Relaxed structures: amorphous Ta0.7B0.3O2.2 on GaN

The learned potential PET-MAD made the insulator by melting and quenching. DFT then relaxed each cell, the stacks only partly.

A periodic stack with two interfaces, and hydrogen caps where the channel is cut (B10Ga120H18N120O84Ta24), relaxed in r2SCAN:
376
Lattice="9.5674 5.5237 0 -9.5674 5.5237 0 0 0 46.7178" pbc="T T T"
Ga -0.008 0.019 0.016
Ga 1.59 2.749 0.007
Ga -4.774 2.816 0.005
Ga -6.394 5.513 0.003
Ga 3.198 5.464 0.037
Ga -3.182 5.545 0.11
Ga 6.401 5.495 0.07
Ga -4.762 8.251 0.115
N -0.048 1.868 0.62
N -1.578 4.615 0.63
N 1.576 4.597 0.626
N -6.375 7.349 0.647
N 0.013 7.357 0.589
N 3.207 7.351 0.569
N 6.355 7.362 0.614
N 1.584 10.12 0.642
N -4.782 4.628 0.697
N 4.795 4.577 0.703
N -3.165 7.374 0.747
N -1.575 10.113 0.669
Ga -3.19 1.844 2.581
Ga -0.012 1.846 2.576
Ga -4.785 4.611 2.618
Ga -1.586 4.604 2.583
Ga 1.586 4.602 2.581
Ga 4.786 4.599 2.625
Ga -6.377 7.36 2.598
Ga -3.183 7.369 2.644
Ga -0.001 7.361 2.564
Ga 3.193 7.364 2.57
Ga -1.59 10.12 2.602
Ga 1.592 10.126 2.589
N 0 0 3.237
N -4.784 2.762 3.237
N -1.595 2.762 3.237
N 1.595 2.762 3.237
N 4.784 2.762 3.237
N -6.378 5.524 3.237
N -3.189 5.524 3.237
N 0 5.524 3.237
N 3.189 5.524 3.237
N 6.378 5.524 3.237
N -1.595 8.286 3.237
N 1.595 8.286 3.237
Ga 0 0 5.194
Ga -4.784 2.762 5.194
Ga -1.595 2.762 5.194
Ga 1.595 2.762 5.194
Ga 4.784 2.762 5.194
Ga -6.378 5.524 5.194
Ga -3.189 5.524 5.194
Ga 0 5.524 5.194
Ga 3.189 5.524 5.194
Ga 6.378 5.524 5.194
Ga -1.595 8.286 5.194
Ga 1.595 8.286 5.194
N -3.189 1.841 5.835
N 0 1.841 5.835
N 3.189 1.841 5.835
N -7.973 4.603 5.835
N -4.784 4.603 5.835
N -1.595 4.603 5.835
N 1.595 4.603 5.835
N 4.784 4.603 5.835
N 7.973 4.603 5.835
N -3.189 7.365 5.835
N 0 7.365 5.835
N 3.189 7.365 5.835
Ga -3.189 1.841 7.792
Ga 0 1.841 7.792
Ga 3.189 1.841 7.792
Ga -7.973 4.603 7.792
Ga -4.784 4.603 7.792
Ga -1.595 4.603 7.792
Ga 1.595 4.603 7.792
Ga 4.784 4.603 7.792
Ga 7.973 4.603 7.792
Ga -3.189 7.365 7.792
Ga 0 7.365 7.792
Ga 3.189 7.365 7.792
N 0 0 8.432
N -4.784 2.762 8.432
N -1.595 2.762 8.432
N 1.595 2.762 8.432
N 4.784 2.762 8.432
N -6.378 5.524 8.432
N -3.189 5.524 8.432
N 0 5.524 8.432
N 3.189 5.524 8.432
N 6.378 5.524 8.432
N -1.595 8.286 8.432
N 1.595 8.286 8.432
Ga 0 0 10.389
Ga -4.784 2.762 10.389
Ga -1.595 2.762 10.389
Ga 1.595 2.762 10.389
Ga 4.784 2.762 10.389
Ga -6.378 5.524 10.389
Ga -3.189 5.524 10.389
Ga 0 5.524 10.389
Ga 3.189 5.524 10.389
Ga 6.378 5.524 10.389
Ga -1.595 8.286 10.389
Ga 1.595 8.286 10.389
N -3.189 1.841 11.029
N 0 1.841 11.029
N 3.189 1.841 11.029
N -7.973 4.603 11.029
N -4.784 4.603 11.029
N -1.595 4.603 11.029
N 1.595 4.603 11.029
N 4.784 4.603 11.029
N 7.973 4.603 11.029
N -3.189 7.365 11.029
N 0 7.365 11.029
N 3.189 7.365 11.029
H -3.189 1.841 12.049
H 0 1.841 12.049
H 3.189 1.841 12.049
H -7.973 4.603 12.049
H -1.595 4.603 12.049
H 4.784 4.603 12.049
H -3.189 7.365 12.049
H 0 7.365 12.049
H 3.189 7.365 12.049
H -3.189 1.841 16.009
H 0 1.841 16.009
H 3.189 1.841 16.009
H -7.973 4.603 16.009
H -1.595 4.603 16.009
H 4.784 4.603 16.009
H -3.189 7.365 16.009
H 0 7.365 16.009
H 3.189 7.365 16.009
N -3.189 1.841 17.029
N 0 1.841 17.029
N 3.189 1.841 17.029
N -7.973 4.603 17.029
N -4.784 4.603 17.029
N -1.595 4.603 17.029
N 1.595 4.603 17.029
N 4.784 4.603 17.029
N 7.973 4.603 17.029
N -3.189 7.365 17.029
N 0 7.365 17.029
N 3.189 7.365 17.029
Ga 0 0 17.669
Ga -4.784 2.762 17.669
Ga -1.595 2.762 17.669
Ga 1.595 2.762 17.669
Ga 4.784 2.762 17.669
Ga -6.378 5.524 17.669
Ga -3.189 5.524 17.669
Ga 0 5.524 17.669
Ga 3.189 5.524 17.669
Ga 6.378 5.524 17.669
Ga -1.595 8.286 17.669
Ga 1.595 8.286 17.669
N 0 0 19.626
N -4.784 2.762 19.626
N -1.595 2.762 19.626
N 1.595 2.762 19.626
N 4.784 2.762 19.626
N -6.378 5.524 19.626
N -3.189 5.524 19.626
N 0 5.524 19.626
N 3.189 5.524 19.626
N 6.378 5.524 19.626
N -1.595 8.286 19.626
N 1.595 8.286 19.626
Ga -3.189 1.841 20.266
Ga 0 1.841 20.266
Ga 3.189 1.841 20.266
Ga -7.973 4.603 20.266
Ga -4.784 4.603 20.266
Ga -1.595 4.603 20.266
Ga 1.595 4.603 20.266
Ga 4.784 4.603 20.266
Ga 7.973 4.603 20.266
Ga -3.189 7.365 20.266
Ga 0 7.365 20.266
Ga 3.189 7.365 20.266
N -3.189 1.841 22.223
N 0 1.841 22.223
N 3.189 1.841 22.223
N -7.973 4.603 22.223
N -4.784 4.603 22.223
N -1.595 4.603 22.223
N 1.595 4.603 22.223
N 4.784 4.603 22.223
N 7.973 4.603 22.223
N -3.189 7.365 22.223
N 0 7.365 22.223
N 3.189 7.365 22.223
Ga 0 0 22.863
Ga -4.784 2.762 22.863
Ga -1.595 2.762 22.863
Ga 1.595 2.762 22.863
Ga 4.784 2.762 22.863
Ga -6.378 5.524 22.863
Ga -3.189 5.524 22.863
Ga 0 5.524 22.863
Ga 3.189 5.524 22.863
Ga 6.378 5.524 22.863
Ga -1.595 8.286 22.863
Ga 1.595 8.286 22.863
N 0 0 24.82
N -4.784 2.762 24.82
N -1.595 2.762 24.82
N 1.595 2.762 24.82
N 4.784 2.762 24.82
N -6.378 5.524 24.82
N -3.189 5.524 24.82
N 0 5.524 24.82
N 3.189 5.524 24.82
N 6.378 5.524 24.82
N -1.595 8.286 24.82
N 1.595 8.286 24.82
Ga 1.607 4.599 25.425
Ga -6.38 7.362 25.436
Ga -3.186 1.843 25.473
Ga -0.013 1.831 25.477
Ga -7.972 4.61 25.456
Ga -4.785 4.599 25.477
Ga -1.604 4.606 25.462
Ga 4.775 4.617 25.488
Ga -3.186 7.372 25.463
Ga 0.008 7.368 25.452
Ga 3.196 7.37 25.458
Ga -1.594 10.122 25.512
N 3.179 1.835 27.349
N 1.623 4.579 27.337
N -3.167 1.847 27.403
N -0.048 1.806 27.435
N -7.964 4.617 27.388
N -4.785 4.595 27.443
N -1.633 4.646 27.413
N -3.185 7.406 27.412
N 0.055 7.358 27.395
N 3.215 7.398 27.397
N 4.746 4.66 27.464
N -1.596 10.088 27.515
Ga 1.558 2.751 27.956
Ga 4.758 2.79 27.985
Ga -6.378 5.53 28.033
Ga 0.016 5.491 27.95
Ga -3.235 5.569 28.05
Ga 1.633 8.306 27.993
Ga -4.749 2.75 28.081
Ga -1.601 2.803 28.071
Ga 6.374 5.546 28.09
Ga 3.118 5.58 28.075
Ga -1.548 8.216 28.1
Ga 0.02 11.016 28.127
O 0.288 5.092 29.698
O 1.51 2.48 29.775
O 4.453 2.725 29.781
O 2.502 6.108 29.818
O -1.249 7.544 29.844
O -1.715 2.894 29.869
O -6.438 5.714 29.88
O 6.26 5.714 29.914
O -3.486 5.911 29.883
O 4.889 8.087 29.907
O 1.705 8.644 29.885
O 0.237 10.624 29.937
B 1.269 5.71 30.325
B 1.066 9.765 30.503
Ta 3.028 1.908 30.619
B -1.957 3.497 31.052
Ta -2.271 6.59 31.06
Ta 5.72 6.954 31.186
O -1.681 4.774 31.432
O 2.922 4.074 31.491
O 1.014 6.308 31.581
O -3.139 8.28 31.609
Ta 2.281 7.685 31.672
O 1.409 9.617 31.855
O -2.645 2.666 31.959
O 3.986 7.077 32.11
O 2.897 1.691 32.538
O 6.226 5.51 32.605
Ta 2.901 3.537 33.162
Ta 6.542 3.798 33.157
O -2.338 6.603 33.181
O -1.025 9.224 33.23
O 1.826 7.909 33.504
O 0.932 3.305 33.624
O 4.712 3.358 33.655
Ta 0.706 9.484 33.915
O 0.337 0.38 33.988
O 2.896 5.23 34.297
O -2.891 4.148 34.481
O -7.059 4.739 34.657
Ta 0.255 2.034 34.759
Ta -2.539 5.916 34.846
O 5.196 7.166 35.145
O -2.885 9.158 35.204
O -1.479 2.249 35.302
O -4.356 6.401 35.304
Ta 3.604 6.218 35.633
O -0.859 6.362 35.629
O 0.251 8.799 35.599
Ta -5.765 5.224 35.857
Ta -3.203 2.892 36.028
O 1.485 2.261 36.163
O -5.004 3.652 36.479
O 4.477 5.006 36.625
O 2.021 6.793 36.601
O -2.702 4.798 36.901
Ta 0.245 7.367 36.92
Ta 6.046 3.675 36.957
O -6.505 5.906 37.348
B 1.332 2.967 37.356
O 0.355 3.898 37.477
O -2.289 7.71 37.512
O -2.664 2.056 37.615
O -4.916 8.161 37.626
O 0.046 0.389 37.963
O 6.956 4.92 37.993
O 0.597 8.717 38.202
Ta -2.567 5.961 38.34
O 2.125 2.779 38.424
O -0.46 6.143 38.362
Ta 7.95 6.407 38.867
O -4.269 6.121 39.046
Ta -5.994 7.133 38.968
Ta 0.856 10.284 39.305
Ta -0.228 4.266 39.36
O -0.7 2.462 39.572
O -2.022 4.761 39.711
O -7.258 5.916 39.785
O 3.945 7.917 40.099
O -0.683 10.647 40.211
O 6.608 6.481 40.258
O 4.009 2.727 40.401
O 4.389 5.062 40.642
O 1.753 8.944 40.614
O 0.593 4.825 40.889
B 2.948 8.396 40.889
B 4.436 3.791 41.149
Ta 5.08 6.797 41.228
O -3.383 2.575 42.263
O 3.172 8.136 42.263
O 4.91 3.514 42.399
O 0.475 6.943 42.512
O -1.715 4.841 42.667
Ta 0.099 5.09 42.948
O 0.528 10.011 42.893
O 4.782 6.067 42.956
O 1.114 3.522 43.063
O -4.777 4.805 43.147
Ta 1.431 8.411 43.065
O 0.56 1.267 43.164
Ta -3.112 3.844 43.546
B -9.27 5.582 43.741
B 1.118 2.348 43.791
Ta 4.905 4.537 44.041
B -5.382 4.522 44.336
O 0.085 5.387 44.782
O 1.66 8.146 44.837
O -2.032 3.055 44.87
O -4.713 3.383 44.912
O -6.393 5.17 44.914
B -3.131 7.303 44.863
O -1.933 7.926 44.924
O 1.682 2.278 44.998
O 3.365 4.896 44.991
O 6.338 5.216 44.976
O -3.238 5.913 44.978
O -4.322 8.109 44.951
O -0.171 10.863 44.958
Ga 0.001 5.519 46.63
Ga -1.639 2.786 46.66
Ga -1.59 8.294 46.711
Ga 1.598 8.291 46.704

A periodic stack with two interfaces, and hydrogen caps where the channel is cut (B10Ga120H18N120O84Ta24), relaxed in r2SCAN:
376
Lattice="9.5674 5.5237 0 -9.5674 5.5237 0 0 0 47.8496" pbc="T T T"
Ga -1.56 2.804 0.018
Ga -3.182 5.537 0.009
Ga 3.143 5.512 0.025
Ga 6.371 5.522 0.036
Ga -1.574 8.296 0.014
Ga 1.575 2.77 0.118
Ga 4.797 2.779 0.093
Ga -0.007 5.534 0.089
Ga -6.353 5.555 0.064
N 3.219 7.403 0.534
N -3.163 1.85 0.591
N -7.948 4.648 0.608
N -4.763 4.588 0.616
N 7.981 4.612 0.624
N 0.038 7.399 0.621
N -0.029 1.83 0.692
N 3.201 1.873 0.678
N -1.605 4.632 0.677
N 1.557 4.606 0.722
N 4.758 4.621 0.661
N -3.181 7.37 0.68
Ga 3.193 7.382 2.519
Ga -3.19 1.848 2.563
Ga -0.01 1.833 2.606
Ga 3.191 1.844 2.617
Ga -4.778 4.593 2.572
Ga -1.596 4.607 2.609
Ga 1.589 4.605 2.632
Ga 4.776 4.607 2.605
Ga 7.98 4.606 2.578
Ga -3.184 7.362 2.606
Ga 0.014 7.378 2.57
Ga 1.593 10.126 2.559
N 0 0 3.237
N -4.784 2.762 3.237
N -1.595 2.762 3.237
N 1.595 2.762 3.237
N 4.784 2.762 3.237
N -6.378 5.524 3.237
N -3.189 5.524 3.237
N 0 5.524 3.237
N 3.189 5.524 3.237
N 6.378 5.524 3.237
N -1.595 8.286 3.237
N 1.595 8.286 3.237
Ga 0 0 5.194
Ga -4.784 2.762 5.194
Ga -1.595 2.762 5.194
Ga 1.595 2.762 5.194
Ga 4.784 2.762 5.194
Ga -6.378 5.524 5.194
Ga -3.189 5.524 5.194
Ga 0 5.524 5.194
Ga 3.189 5.524 5.194
Ga 6.378 5.524 5.194
Ga -1.595 8.286 5.194
Ga 1.595 8.286 5.194
N -3.189 1.841 5.835
N 0 1.841 5.835
N 3.189 1.841 5.835
N -7.973 4.603 5.835
N -4.784 4.603 5.835
N -1.595 4.603 5.835
N 1.595 4.603 5.835
N 4.784 4.603 5.835
N 7.973 4.603 5.835
N -3.189 7.365 5.835
N 0 7.365 5.835
N 3.189 7.365 5.835
Ga -3.189 1.841 7.792
Ga 0 1.841 7.792
Ga 3.189 1.841 7.792
Ga -7.973 4.603 7.792
Ga -4.784 4.603 7.792
Ga -1.595 4.603 7.792
Ga 1.595 4.603 7.792
Ga 4.784 4.603 7.792
Ga 7.973 4.603 7.792
Ga -3.189 7.365 7.792
Ga 0 7.365 7.792
Ga 3.189 7.365 7.792
N 0 0 8.432
N -4.784 2.762 8.432
N -1.595 2.762 8.432
N 1.595 2.762 8.432
N 4.784 2.762 8.432
N -6.378 5.524 8.432
N -3.189 5.524 8.432
N 0 5.524 8.432
N 3.189 5.524 8.432
N 6.378 5.524 8.432
N -1.595 8.286 8.432
N 1.595 8.286 8.432
Ga 0 0 10.389
Ga -4.784 2.762 10.389
Ga -1.595 2.762 10.389
Ga 1.595 2.762 10.389
Ga 4.784 2.762 10.389
Ga -6.378 5.524 10.389
Ga -3.189 5.524 10.389
Ga 0 5.524 10.389
Ga 3.189 5.524 10.389
Ga 6.378 5.524 10.389
Ga -1.595 8.286 10.389
Ga 1.595 8.286 10.389
N -3.189 1.841 11.029
N 0 1.841 11.029
N 3.189 1.841 11.029
N -7.973 4.603 11.029
N -4.784 4.603 11.029
N -1.595 4.603 11.029
N 1.595 4.603 11.029
N 4.784 4.603 11.029
N 7.973 4.603 11.029
N -3.189 7.365 11.029
N 0 7.365 11.029
N 3.189 7.365 11.029
H -3.189 1.841 12.049
H 0 1.841 12.049
H 3.189 1.841 12.049
H -7.973 4.603 12.049
H -1.595 4.603 12.049
H 4.784 4.603 12.049
H -3.189 7.365 12.049
H 0 7.365 12.049
H 3.189 7.365 12.049
H -3.189 1.841 16.009
H 0 1.841 16.009
H 3.189 1.841 16.009
H -7.973 4.603 16.009
H -1.595 4.603 16.009
H 4.784 4.603 16.009
H -3.189 7.365 16.009
H 0 7.365 16.009
H 3.189 7.365 16.009
N -3.189 1.841 17.029
N 0 1.841 17.029
N 3.189 1.841 17.029
N -7.973 4.603 17.029
N -4.784 4.603 17.029
N -1.595 4.603 17.029
N 1.595 4.603 17.029
N 4.784 4.603 17.029
N 7.973 4.603 17.029
N -3.189 7.365 17.029
N 0 7.365 17.029
N 3.189 7.365 17.029
Ga 0 0 17.669
Ga -4.784 2.762 17.669
Ga -1.595 2.762 17.669
Ga 1.595 2.762 17.669
Ga 4.784 2.762 17.669
Ga -6.378 5.524 17.669
Ga -3.189 5.524 17.669
Ga 0 5.524 17.669
Ga 3.189 5.524 17.669
Ga 6.378 5.524 17.669
Ga -1.595 8.286 17.669
Ga 1.595 8.286 17.669
N 0 0 19.626
N -4.784 2.762 19.626
N -1.595 2.762 19.626
N 1.595 2.762 19.626
N 4.784 2.762 19.626
N -6.378 5.524 19.626
N -3.189 5.524 19.626
N 0 5.524 19.626
N 3.189 5.524 19.626
N 6.378 5.524 19.626
N -1.595 8.286 19.626
N 1.595 8.286 19.626
Ga -3.189 1.841 20.266
Ga 0 1.841 20.266
Ga 3.189 1.841 20.266
Ga -7.973 4.603 20.266
Ga -4.784 4.603 20.266
Ga -1.595 4.603 20.266
Ga 1.595 4.603 20.266
Ga 4.784 4.603 20.266
Ga 7.973 4.603 20.266
Ga -3.189 7.365 20.266
Ga 0 7.365 20.266
Ga 3.189 7.365 20.266
N -3.189 1.841 22.223
N 0 1.841 22.223
N 3.189 1.841 22.223
N -7.973 4.603 22.223
N -4.784 4.603 22.223
N -1.595 4.603 22.223
N 1.595 4.603 22.223
N 4.784 4.603 22.223
N 7.973 4.603 22.223
N -3.189 7.365 22.223
N 0 7.365 22.223
N 3.189 7.365 22.223
Ga 0 0 22.863
Ga -4.784 2.762 22.863
Ga -1.595 2.762 22.863
Ga 1.595 2.762 22.863
Ga 4.784 2.762 22.863
Ga -6.378 5.524 22.863
Ga -3.189 5.524 22.863
Ga 0 5.524 22.863
Ga 3.189 5.524 22.863
Ga 6.378 5.524 22.863
Ga -1.595 8.286 22.863
Ga 1.595 8.286 22.863
N 0 0 24.82
N -4.784 2.762 24.82
N -1.595 2.762 24.82
N 1.595 2.762 24.82
N 4.784 2.762 24.82
N -6.378 5.524 24.82
N -3.189 5.524 24.82
N 0 5.524 24.82
N 3.189 5.524 24.82
N 6.378 5.524 24.82
N -1.595 8.286 24.82
N 1.595 8.286 24.82
Ga 3.19 1.845 25.435
Ga -7.974 4.606 25.443
Ga -1.596 4.595 25.45
Ga 7.976 4.61 25.425
Ga -3.201 7.365 25.445
Ga -3.184 1.838 25.456
Ga -0.002 1.848 25.482
Ga -4.788 4.597 25.453
Ga 1.6 4.602 25.49
Ga 4.784 4.594 25.491
Ga -0.007 7.363 25.485
Ga 3.193 7.36 25.47
N 7.995 4.623 27.339
N -6.39 7.354 27.343
N -4.811 4.574 27.429
N -1.615 4.571 27.382
N -3.217 7.336 27.373
N 3.189 7.348 27.423
N 6.384 7.334 27.394
N 1.591 10.126 27.393
N -0.011 1.855 27.465
N 1.602 4.605 27.469
N 4.795 4.567 27.469
N -0.033 7.361 27.497
Ga -6.384 5.532 27.953
Ga -3.21 5.515 27.971
Ga 6.403 5.495 28.011
Ga 9.554 5.524 28.015
Ga -1.667 8.32 28.002
Ga 1.602 8.272 28.023
Ga -1.625 2.745 28.078
Ga 1.605 2.755 28.081
Ga -0.025 5.485 28.064
Ga 3.208 5.518 28.122
Ga -4.779 8.237 28.111
Ga 4.792 8.251 28.061
O -2.368 8.729 29.628
O -3.16 5.407 29.816
O -5.226 7.763 29.835
O 5.117 8.059 29.84
O 1.773 8.556 29.849
O 1.923 2.421 29.87
O -0.313 5.181 29.862
O 6.737 5.547 29.902
O 3.367 5.578 29.916
O 0.047 10.841 29.878
O -1.802 2.783 29.978
O -6.602 5.795 29.981
B -6.47 7.289 29.975
B 7.192 4.283 30.422
Ta 1.522 10.142 30.731
Ta -1.826 4.673 30.791
B 3.559 6.193 31.078
Ta 6.295 7.246 31.092
O 4.809 6.278 31.7
O -2 9.667 31.717
O 2.538 6.767 31.811
O -1.671 5.802 32.235
O -2.938 3.319 32.303
O 7.556 6.422 32.321
O 1.235 9.875 32.489
B 7.875 5.136 32.617
O 0.065 7.422 33.428
Ta 2.001 6.646 33.595
B -2.49 3.229 33.663
O 0.993 5.083 33.793
O -1.067 10.316 33.758
O -1.348 3.865 33.976
Ta -0.88 5.742 34.027
O 3.635 5.796 34.282
Ta 0.302 9.209 34.496
O -3.171 2.578 34.646
O 2.068 8.199 34.633
O -2.447 6.417 34.881
O -8.354 5 35.514
O -0.823 8.53 35.814
O 2.122 2.222 35.934
O 6.126 5.481 35.858
O -0.189 6.139 35.871
Ta 4.014 5.422 36.052
B 1.116 2.91 36.248
O 4.229 3.597 36.412
Ta 6.34 7.202 36.373
O 0.141 3.597 36.631
B -7.621 4.879 36.676
O 2.272 5.609 36.653
Ta -1.915 7.015 36.673
O -6.42 5.549 36.811
O 4.558 7.159 36.892
O -3.89 6.867 37.007
Ta -5.696 7.298 37.042
Ta 0.572 5.478 37.674
O 1.444 9.653 37.677
O -2.165 1.765 37.874
O -1.409 5.639 37.877
O -1.959 8.33 38.137
O 0.697 7.17 38.47
O 3.298 2.155 38.737
O 8.735 5.124 38.712
O 1.483 4.386 38.872
Ta 0.165 8.993 38.989
O 0.248 2.293 39.498
B -2.324 8.307 39.499
Ta -1.195 1.18 39.654
O -3.637 8.399 39.864
Ta 2.05 2.932 40.111
O -1.249 8.372 40.298
O 1.163 9.508 40.428
O -3.87 3.895 40.454
O -2.675 1.834 40.696
B -4.475 7.919 40.833
O -0.488 0.318 41.22
B -3.354 2.866 41.226
O 3.978 3.138 41.173
O 1.909 1.441 41.268
O 1.856 4.204 41.432
O -4.245 6.667 41.353
O -6.399 4.753 41.779
Ta -4.628 4.91 41.925
Ta -8.367 5.272 41.911
O -3.687 3.118 42.562
Ta 2.94 3.803 43.014
O 1.068 9.443 43.27
O 2.649 5.628 43.497
O 0.67 0.714 43.721
O 4.808 4.195 43.665
O 1.219 3.42 43.805
O -1.828 4.944 43.849
O -6.084 7.478 43.758
O -1.709 2.195 43.902
O -4.495 4.962 43.853
O 0.019 7.07 44.001
O -3.192 7.391 44.035
O -1.731 9.829 43.987
Ta -2.885 3.489 44.618
Ta -0.025 10.089 44.697
Ta -1.556 6.551 44.824
Ta 0.064 2.272 44.855
Ta 6.183 3.797 44.858
Ta -4.967 6.559 44.927
Ta 1.655 6.241 45.025
O 2.254 7.734 45.823
O -0.39 0.573 45.941
O -4.13 2.864 45.885
O -1.382 3.216 46.028
O -3.136 5.552 45.984
O -1.935 8.119 46.044
O 2.672 5.125 46.138
O 6.183 5.162 46.089
O -6.129 5.73 46.083
O -0.07 5.765 46.073
O -4.636 8.162 46.057
O 1.302 2.562 46.197
O 0.401 9.278 46.293
Ga 1.578 8.354 47.621
Ga -4.725 2.774 47.687
Ga -0.008 0.012 47.776
